Relaxed surfaces of Mn4Ir3Al4 (P4/mmm)

Miller indices refer to the conventional cell with roughly a = 4.1 Å, c = 9.7 Å. A slab's termination, or an adsorbate's site, needn't be the most stable one. Unless it was free, the lattice is the bulk crystal's, which may come from another functional.

A (001) slab (16 Al, 12 Ir and 16 Mn atoms, net moment 1.1 μB), relaxed in r2SCAN:
44
Lattice="5.7073 0 0 0 5.7073 0 0 0 34.0114" pbc="T T F"
Ir 0 0 7.274
Al 1.397 1.397 8.685
Al 4.311 1.397 8.685
Al 1.397 4.311 8.685
Al 4.311 4.311 8.685
Ir 2.854 0 10.276
Ir 0 2.854 10.276
Mn 2.854 2.854 10.339
Mn 0 0 10.487
Mn 1.445 1.445 12.089
Mn 4.262 1.445 12.089
Mn 1.445 4.262 12.089
Mn 4.262 4.262 12.089
Mn 0 0 13.812
Ir 2.854 0 13.832
Ir 0 2.854 13.832
Mn 2.854 2.854 13.867
Al 1.419 1.419 15.535
Al 4.289 1.419 15.535
Al 1.419 4.289 15.535
Al 4.289 4.289 15.535
Ir 0 0 17.024
Ir 2.854 2.854 16.987
Al 1.435 1.435 18.477
Al 4.272 1.435 18.477
Al 1.435 4.272 18.477
Al 4.272 4.272 18.477
Mn 0 0 20.144
Ir 2.854 0 20.18
Ir 0 2.854 20.18
Mn 2.854 2.854 20.199
Mn 1.409 1.409 21.923
Mn 4.299 1.409 21.923
Mn 1.409 4.299 21.923
Mn 4.299 4.299 21.923
Mn 2.854 2.854 23.524
Mn 0 0 23.672
Ir 2.854 0 23.736
Ir 0 2.854 23.736
Al 1.457 1.457 25.326
Al 4.25 1.457 25.326
Al 1.457 4.25 25.326
Al 4.25 4.25 25.326
Ir 2.854 2.854 26.737

A (001) slab (8 Al, 6 Ir and 8 Mn atoms, net moment 1.8 μB), relaxed in r2SCAN with the first 11 atoms held:
22
Lattice="4.0356 0 0 0 4.0356 0 0 0 32.2604" pbc="T T F"
Ir 0 0 12.083
Al 2.018 0 13.555
Al 0 2.018 13.555
Mn 0 0 15.255
Ir 2.018 2.018 15.253
Mn 2.018 0 17.006
Mn 0 2.018 17.006
Mn 0 0 18.757
Ir 2.018 2.018 18.758
Al 2.018 0 20.456
Al 0 2.018 20.456
Mn 2.018 0 7.218
Mn 0 2.018 7.218
Mn 0 0 8.897
Ir 2.018 2.018 8.924
Al 2.018 0 10.614
Al 0 2.018 10.614
Ir 0 0 21.91
Al 2.018 0 23.449
Al 0 2.018 23.449
Ir 2.018 2.018 24.944
Mn 0 0 25.367

A (100) slab (12 Al, 9 Ir and 12 Mn atoms, net moment 0.7 μB), relaxed in r2SCAN with the first 11 atoms held:
33
Lattice="4.0356 0 0 0 9.8457 0 0 0 24.4091" pbc="T T F"
Mn 2.018 0 11.196
Mn 0 1.751 11.196
Al 2.018 3.451 11.196
Ir 0 4.923 11.196
Al 2.018 6.395 11.196
Mn 0 8.095 11.196
Mn 0 0 13.213
Ir 2.018 1.752 13.213
Al 0 3.451 13.213
Al 0 6.395 13.213
Ir 2.018 8.093 13.213
Ir 0 4.923 7.063
Mn 0 1.769 7.246
Al 2.018 3.511 7.214
Al 2.018 6.335 7.214
Mn 0 8.077 7.246
Mn 2.018 0 7.267
Al 0 3.535 9.146
Al 0 6.311 9.146
Mn 0 0 9.201
Ir 2.018 1.79 9.187
Ir 2.018 8.056 9.187
Mn 2.018 0 15.171
Mn 0 1.704 15.182
Al 2.018 3.458 15.232
Al 2.018 6.387 15.232
Mn 0 8.142 15.182
Ir 0 4.923 15.401
Ir 2.018 1.75 17.033
Ir 2.018 8.096 17.033
Al 0 3.22 17.34
Al 0 6.626 17.34
Mn 0 0 17.386

A (113) slab (20 Al, 15 Ir and 20 Mn atoms, net moment 1.2 μB), relaxed in r2SCAN:
55
Lattice="5.7073 0 0 2.8536 13.0471 0 0 0 23.1551" pbc="T T F"
Al 4.266 7.731 7.075
Al 7.148 7.731 7.075
Ir 2.854 5.682 7.235
Al 1.564 3.51 7.293
Al 4.143 3.51 7.293
Mn 5.707 9.886 7.289
Mn 4.265 12.12 7.291
Mn 7.149 12.12 7.291
Mn 5.707 1.33 7.385
Ir 2.854 9.868 7.431
Ir 2.854 1.301 7.526
Ir 5.707 3.716 9.25
Al 1.437 5.758 9.193
Al 4.27 5.758 9.193
Mn 2.854 7.984 9.372
Ir 5.707 7.959 9.362
Mn 4.288 10.238 9.526
Mn 7.126 10.238 9.526
Al 1.414 1.658 9.575
Al 4.293 1.658 9.575
Ir 2.854 12.486 9.593
Mn 5.707 12.474 9.564
Al 1.412 3.874 11.36
Al 4.295 3.874 11.36
Ir 2.854 6.08 11.403
Mn 5.707 6.102 11.404
Ir 2.854 1.843 11.578
Mn 4.28 8.366 11.578
Mn 7.134 8.366 11.578
Mn 2.854 10.63 11.752
Ir 5.707 10.652 11.752
Al 4.266 12.858 11.795
Al 7.149 12.858 11.795
Al 1.414 2.027 13.58
Al 4.293 2.027 13.58
Ir 5.707 4.247 13.562
Mn 2.854 4.258 13.591
Mn 1.435 6.494 13.629
Mn 4.273 6.494 13.629
Mn 5.707 8.748 13.783
Ir 2.854 8.773 13.793
Ir 2.854 13.016 13.905
Al 4.291 10.974 13.962
Al 7.124 10.974 13.962
Ir 2.854 2.384 15.629
Ir 5.707 6.864 15.724
Mn 5.707 2.355 15.77
Al 1.564 0.175 15.862
Al 4.143 0.175 15.862
Mn 1.412 4.612 15.864
Mn 4.296 4.612 15.864
Mn 2.854 6.846 15.866
Ir 5.707 11.05 15.92
Al 4.294 9.001 16.08
Al 7.12 9.001 16.08

A (102) slab (32 Al, 24 Ir and 32 Mn atoms, net moment 0.2 μB), relaxed in r2SCAN:
88
Lattice="4.0356 0 0 0 25.4624 0 0 0 26.8039" pbc="T T F"
Mn 0 24.398 7.289
Mn 0 21.516 7.739
Mn 0 8.734 7.788
Al 2.018 2.484 7.932
Al 2.018 15.271 7.978
Al 0 6.167 8.082
Al 0 18.942 8.161
Ir 2.018 12.781 8.537
Ir 2.018 25.441 8.509
Ir 0 3.78 8.653
Ir 0 16.532 8.695
Mn 2.018 22.828 8.737
Mn 2.018 10.1 8.836
Ir 2.018 7.469 9.133
Al 0 1.312 9.212
Ir 2.018 20.203 9.209
Al 0 14.057 9.273
Al 2.018 4.905 9.582
Al 2.018 17.656 9.637
Mn 0 11.446 9.77
Mn 0 24.183 9.93
Mn 0 8.864 10.347
Mn 0 21.591 10.344
Mn 0 6.242 10.734
Mn 0 18.98 10.814
Al 2.018 0.055 11.006
Al 2.018 12.811 10.967
Al 0 3.635 11.109
Al 0 16.371 11.144
Ir 2.018 10.229 11.479
Ir 2.018 22.951 11.479
Ir 0 1.237 11.785
Mn 2.018 7.595 11.818
Ir 0 13.983 11.838
Mn 2.018 20.327 11.88
Ir 2.018 4.96 12.234
Ir 2.018 17.693 12.29
Al 0 11.559 12.473
Al 0 24.286 12.541
Al 2.018 2.393 12.714
Al 2.018 15.122 12.728
Mn 0 8.955 12.997
Mn 0 21.677 13.024
Mn 0 6.339 13.364
Mn 0 19.062 13.44
Mn 0 3.724 13.78
Mn 0 16.446 13.807
Al 2.018 10.279 14.076
Al 2.018 23.008 14.09
Al 0 1.115 14.263
Al 0 13.842 14.331
Ir 2.018 7.709 14.514
Ir 2.018 20.441 14.57
Mn 2.018 5.074 14.924
Ir 0 11.418 14.966
Mn 2.018 17.807 14.986
Ir 0 24.164 15.019
Ir 2.018 2.451 15.325
Ir 2.018 15.172 15.325
Al 0 9.03 15.66
Al 0 21.766 15.695
Al 2.018 12.59 15.837
Al 2.018 25.346 15.798
Mn 0 6.421 15.99
Mn 0 19.159 16.07
Mn 0 3.81 16.46
Mn 0 16.537 16.456
Mn 0 1.218 16.874
Mn 0 13.955 17.034
Al 2.018 7.745 17.167
Al 2.018 20.496 17.222
Al 0 11.345 17.531
Ir 2.018 5.199 17.595
Al 0 24.089 17.592
Ir 2.018 17.932 17.671
Mn 2.018 15.301 17.968
Mn 2.018 2.573 18.067
Ir 0 8.869 18.109
Ir 0 21.621 18.151
Ir 2.018 12.62 18.267
Ir 2.018 25.423 18.295
Al 0 6.459 18.643
Al 0 19.234 18.722
Al 2.018 10.13 18.826
Al 2.018 22.917 18.872
Mn 0 16.668 19.015
Mn 0 3.885 19.065
Mn 0 1.003 19.515

A (101) slab (12 Al, 9 Ir and 12 Mn atoms, net moment 0.5 μB), relaxed in r2SCAN with the first 13 atoms held:
33
Lattice="4.0356 0 0 0 10.6407 0 0 0 25.6281" pbc="T T F"
Mn 0 5.959 10.894
Al 0 0.897 11
Mn 2.018 7.58 11.558
Al 0 3.621 12.117
Mn 0 9.2 12.222
Ir 2.018 5.193 12.761
Al 2.018 0.132 12.867
Ir 0 1.494 13.425
Mn 0 6.814 13.425
Al 2.018 2.856 13.984
Ir 2.018 8.436 14.09
Mn 0 4.429 14.628
Al 0 10.007 14.734
Mn 0 7.506 7.338
Mn 2.018 9.13 7.978
Al 0 5.129 8.397
Mn 0 0.099 8.534
Ir 2.018 6.69 9.023
Al 2.018 1.693 9.207
Ir 0 3.006 9.625
Mn 0 8.356 9.743
Al 2.018 4.361 10.23
Ir 2.018 9.987 10.416
Mn 2.018 6.026 15.241
Mn 0 7.6 15.872
Al 0 2.12 15.971
Ir 2.018 3.615 16.35
Al 2.018 9.2 16.597
Ir 0 10.493 17.19
Mn 0 5.155 17.305
Al 2.018 1.331 17.501
Ir 2.018 6.925 17.615
Al 0 8.183 18.415

A (201) slab (24 Al, 18 Ir and 24 Mn atoms, net moment 1.6 μB), relaxed in r2SCAN with the first 24 atoms held:
66
Lattice="4.0356 0 0 0 20.1007 0 0 0 26.1804" pbc="T T F"
Al 2.018 2.57 11.113
Al 0 12.62 11.113
Ir 0 4.012 11.409
Al 2.018 5.455 11.705
Al 0 15.505 11.705
Mn 0 7.12 12.046
Ir 2.018 17.169 12.046
Mn 2.018 8.835 12.397
Mn 0 18.885 12.397
Ir 2.018 0.501 12.749
Mn 0 10.55 12.749
Al 0 2.165 13.09
Al 2.018 12.215 13.09
Ir 0 13.658 13.386
Al 0 5.05 13.681
Al 2.018 15.1 13.681
Ir 2.018 6.713 14.022
Mn 0 16.765 14.023
Mn 0 8.43 14.374
Mn 2.018 18.48 14.374
Mn 0 0.095 14.726
Ir 2.018 10.147 14.726
Al 2.018 1.76 15.067
Al 0 11.81 15.067
Al 2.018 3.387 7.379
Ir 0 4.892 7.422
Al 2.018 6.229 7.769
Al 0 16.551 7.755
Mn 0 7.908 8.168
Ir 2.018 17.958 8.311
Mn 0 19.768 8.278
Mn 2.018 9.62 8.536
Mn 0 11.366 8.84
Ir 2.018 1.371 8.936
Al 0 2.933 9.012
Al 2.018 13.09 9.217
Ir 0 14.492 9.341
Al 0 5.776 9.691
Al 2.018 15.907 9.731
Ir 2.018 7.493 10.08
Mn 0 17.622 10.134
Mn 0 9.237 10.438
Mn 2.018 19.303 10.467
Mn 0 0.896 10.764
Ir 2.018 10.973 10.788
Ir 0 3.202 15.455
Al 2.018 4.642 15.642
Al 0 14.602 15.661
Ir 2.018 16.286 15.947
Mn 0 6.356 15.963
Mn 2.018 8.033 16.294
Mn 0 18.041 16.291
Mn 0 9.707 16.631
Ir 2.018 19.812 16.713
Al 2.018 11.406 17.04
Al 0 1.348 17.065
Ir 0 12.802 17.456
Al 2.018 14.214 17.583
Al 0 4.427 17.758
Ir 2.018 5.932 17.754
Mn 0 15.926 17.903
Mn 2.018 17.605 18.157
Mn 0 7.581 18.466
Ir 2.018 9.371 18.461
Mn 0 19.301 18.518
Al 0 10.735 19.04

A (112) slab (20 Al, 15 Ir and 20 Mn atoms, net moment 2.3 μB), relaxed in r2SCAN with the first 22 atoms held:
55
Lattice="5.7073 0 0 0 11.3803 0 0 0 26.3086" pbc="T T F"
Ir 2.854 2.828 10.863
Al 1.427 0.839 11.359
Al 4.28 0.839 11.359
Mn 0 10.033 11.741
Ir 2.854 10.034 11.742
Mn 1.427 7.803 12.098
Mn 4.28 7.803 12.098
Ir 0 5.571 12.453
Mn 2.854 5.572 12.454
Al 1.427 3.386 12.836
Al 4.28 3.386 12.836
Ir 0 1.397 13.332
Al 1.427 10.788 13.828
Al 4.28 10.788 13.828
Ir 0 8.603 14.211
Mn 2.854 8.602 14.21
Mn 1.427 6.371 14.566
Mn 4.28 6.371 14.566
Mn 0 4.141 14.923
Ir 2.854 4.14 14.922
Al 1.427 1.955 15.305
Al 4.28 1.955 15.305
Mn 1.416 10.689 7.232
Mn 4.291 10.689 7.232
Mn 2.854 8.483 7.532
Ir 0 8.493 7.707
Al 1.415 6.328 7.83
Al 4.292 6.328 7.83
Ir 0 4.362 8.427
Al 1.32 2.271 8.877
Al 4.387 2.271 8.877
Ir 0 0.096 9.314
Mn 2.854 0.122 9.306
Mn 1.449 9.229 9.678
Mn 4.258 9.229 9.678
Mn 0 7.004 10.019
Ir 2.854 6.976 10.017
Al 1.418 4.805 10.338
Al 4.289 4.805 10.338
Ir 2.854 11.338 15.878
Al 1.412 9.346 16.324
Al 4.295 9.346 16.324
Ir 2.854 7.156 16.648
Mn 0 7.133 16.652
Mn 1.43 4.884 17.032
Mn 4.277 4.884 17.032
Ir 0 2.667 17.263
Mn 2.854 2.712 17.435
Al 1.306 0.532 17.79
Al 4.401 0.532 17.79
Ir 0 9.824 18.236
Al 1.439 7.894 18.801
Al 4.268 7.894 18.801
Ir 0 5.855 18.891
Mn 2.854 5.644 19.127

A (103) slab (20 Al, 15 Ir and 20 Mn atoms, net moment 0.3 μB), relaxed in r2SCAN with the first 17 atoms held:
55
Lattice="4.0356 0 0 0 15.605 0 0 0 27.3129" pbc="T T F"
Al 0 11.812 12.252
Mn 0 14.45 12.298
Mn 0 1.516 12.383
Ir 0 9.318 12.383
Mn 0 4.186 12.469
Al 0 6.824 12.514
Al 2.018 10.247 13.526
Ir 2.018 12.884 13.57
Ir 2.018 2.621 13.743
Mn 2.018 15.555 13.656
Al 2.018 5.258 13.787
Al 0 8.681 14.799
Mn 0 11.319 14.844
Ir 0 6.187 14.93
Mn 0 13.989 14.93
Mn 0 1.055 15.015
Al 0 3.693 15.06
Al 0 2.305 7.229
Mn 0 4.898 7.33
Ir 0 15.541 7.352
Al 2.018 0.777 8.399
Ir 2.018 3.403 8.44
Mn 2.018 6.084 8.612
Ir 2.018 8.778 8.905
Al 2.018 11.331 8.889
Al 0 14.871 9.66
Mn 0 1.912 9.824
Mn 0 7.227 9.835
Mn 0 4.584 9.864
Al 0 9.879 9.881
Ir 0 12.405 9.863
Ir 2.018 0.381 11.013
Al 2.018 13.364 10.964
Mn 2.018 3.061 11.089
Ir 2.018 5.717 11.249
Al 2.018 8.344 11.292
Al 2.018 7.141 15.996
Ir 2.018 9.769 16.084
Mn 2.018 12.418 16.234
Al 2.018 2.149 16.343
Ir 2.018 15.134 16.3
Mn 0 8.249 17.341
Al 0 5.574 17.443
Mn 0 13.545 17.428
Ir 0 3.047 17.453
Mn 0 10.881 17.486
Al 0 0.584 17.654
Al 2.018 4.166 18.434
Ir 2.018 6.732 18.45
Al 2.018 14.528 18.739
Mn 2.018 9.345 18.79
Ir 2.018 12.039 18.933
Mn 0 7.484 19.866
Al 0 13.012 19.963
Mn 0 10.397 20.071

A (313) slab (36 Al, 27 Ir and 36 Mn atoms, net moment 1.1 μB), relaxed in r2SCAN:
99
Lattice="10.6407 0 0 -1.5306 12.6697 0 0 0 23.9577" pbc="T T F"
Al 6.963 0.196 7.209
Mn 1.653 0.444 7.342
Mn 10.116 4.313 7.317
Ir 4.485 4.769 7.289
Al 5.972 6.73 7.263
Mn 9.138 10.935 7.257
Al 3.213 2.571 7.437
Mn 7.637 8.788 7.361
Ir 8.151 2.424 7.499
Ir 0.862 6.503 7.62
Al 3.253 7.211 7.557
Ir 4.564 0.591 8.159
Al 5.805 2.771 8.18
Mn 0.187 8.931 8.233
Al 5.234 9.144 8.166
Mn 9.809 0.681 8.307
Mn 7.496 4.777 8.356
Al 1.665 11.218 8.423
Al 2.37 4.783 8.528
Mn 9.115 6.853 8.519
Ir 6.804 11.143 8.454
Ir 0.944 2.686 8.671
Ir 2.971 9.284 9.236
Al 4.355 11.463 9.362
Al 5.125 5.133 9.543
Mn 7.453 0.986 9.619
Ir 6.779 7.271 9.622
Ir -0.635 11.572 9.6
Al 2.535 0.935 9.693
Mn 9.13 3.071 9.739
Mn 8.511 9.377 9.673
Mn 0.083 5.178 9.854
Al 1.601 7.292 9.876
Al 5.07 1.275 10.553
Al 4.382 7.648 10.59
Ir 6.647 3.378 10.731
Al 0.879 9.774 10.715
Mn 6.02 9.754 10.683
Mn 7.631 11.897 10.814
Mn 0.132 1.337 10.899
Mn 8.307 5.481 10.856
Ir 3.042 5.554 10.891
Al 1.69 3.469 11.001
Ir -0.654 7.598 11.006
Al 3.536 10.064 11.642
Ir 5.149 12.182 11.8
Al 4.373 3.741 11.94
Mn 5.9 5.872 11.898
Ir 3.024 1.651 11.979
Mn 8.345 1.651 11.979
Mn 7.58 7.986 11.979
Al 0.146 12.231 12.017
Mn 9.259 10.1 12.06
Ir 10.01 3.789 12.158
Al 0.982 5.907 12.316
Ir 5.172 8.373 12.951
Al 2.828 12.503 12.957
Mn 5.917 1.965 13.059
Mn 7.528 4.075 13.144
Ir 1.477 10.417 13.066
Mn 6.852 10.491 13.101
Al 3.639 6.198 13.242
Ir 8.512 12.593 13.227
Mn 9.139 6.217 13.274
Al 0.979 2.026 13.405
Al 0.136 8.323 13.367
Al 2.918 8.679 14.082
Mn 4.435 10.793 14.104
Mn 7.559 0.231 14.219
Mn 9.237 2.315 14.339
Al 3.514 2.367 14.265
Mn 6.648 6.595 14.285
Ir 8.38 8.7 14.336
Ir 5.153 4.399 14.358
Al -0.607 10.838 14.415
Al 0.163 4.508 14.596
Ir 1.547 6.687 14.722
Ir 5.105 0.616 15.287
Mn 6.044 9.118 15.439
Al 2.148 11.189 15.43
Al 2.853 4.754 15.535
Ir 8.355 4.828 15.504
Mn 7.663 11.194 15.602
Mn 6.881 2.621 15.651
Mn 4.331 7.04 15.725
Al 0.244 0.531 15.778
Ir 1.485 2.711 15.799
Al -0.716 6.828 15.791
Ir 3.657 9.468 16.338
Al 1.265 8.761 16.4
Al 2.836 0.731 16.52
Ir 8.539 0.878 16.459
Mn 4.396 2.858 16.616
Mn 7.522 7.184 16.597
Mn 5.044 11.658 16.641
Al 9.727 3.106 16.749
Mn 6.021 5.037 16.7
Al 9.187 9.242 16.695
Ir 0.033 11.203 16.669
